Relaxed structures: SnS on SiH

In the stack, the two sheets are strained by up to about 3% to share a cell.

The stack (H16S12Si16Sn12), relaxed in r2SCAN+rVV10:
56
Lattice="7.8234 0 0 -3.9117 13.2015 0 0 0 23.3721" pbc="T T F"
H 1.956 3.295 7.006
H 5.868 3.295 7.006
H 0.001 6.589 6.999
H 3.913 6.589 6.999
H -1.958 9.902 6.995
H 1.954 9.902 6.995
H 0 13.197 7.005
H 3.912 13.197 7.005
Si 1.958 3.292 8.499
Si 5.869 3.292 8.499
Si 0 6.586 8.491
Si 3.911 6.586 8.491
Si -1.959 9.894 8.487
Si 1.953 9.894 8.487
Si 0.001 13.194 8.498
Si 3.912 13.194 8.498
Si 0.001 2.21 9.226
Si 3.913 2.21 9.226
Si 1.956 5.51 9.223
Si 5.868 5.51 9.223
Si -0.004 8.805 9.194
Si 3.908 8.805 9.194
Si -1.955 12.108 9.22
Si 1.957 12.108 9.22
H -0.001 2.206 10.722
H 3.911 2.206 10.722
H 1.959 5.511 10.718
H 5.871 5.511 10.718
H -0.005 8.804 10.69
H 3.907 8.804 10.69
H -1.953 12.101 10.715
H 1.959 12.101 10.715
Sn 0.307 4.347 13.405
Sn 4.218 4.347 13.405
Sn -3.602 13.148 13.407
Sn 0.309 13.148 13.407
Sn 0.316 8.759 13.454
Sn 4.228 8.759 13.454
S 2.26 2.592 13.822
S 6.172 2.592 13.822
S -1.646 6.989 13.822
S 2.266 6.989 13.822
S -1.648 11.394 13.829
S 2.263 11.394 13.829
S 0.312 0.396 15.947
S 4.223 0.396 15.947
S 0.312 4.796 15.948
S 4.224 4.796 15.948
S 0.31 9.196 15.99
S 4.222 9.196 15.99
Sn 2.267 2.146 16.365
Sn 6.179 2.146 16.365
Sn -1.643 6.544 16.364
Sn 2.268 6.544 16.364
Sn -1.644 10.952 16.373
Sn 2.267 10.952 16.373
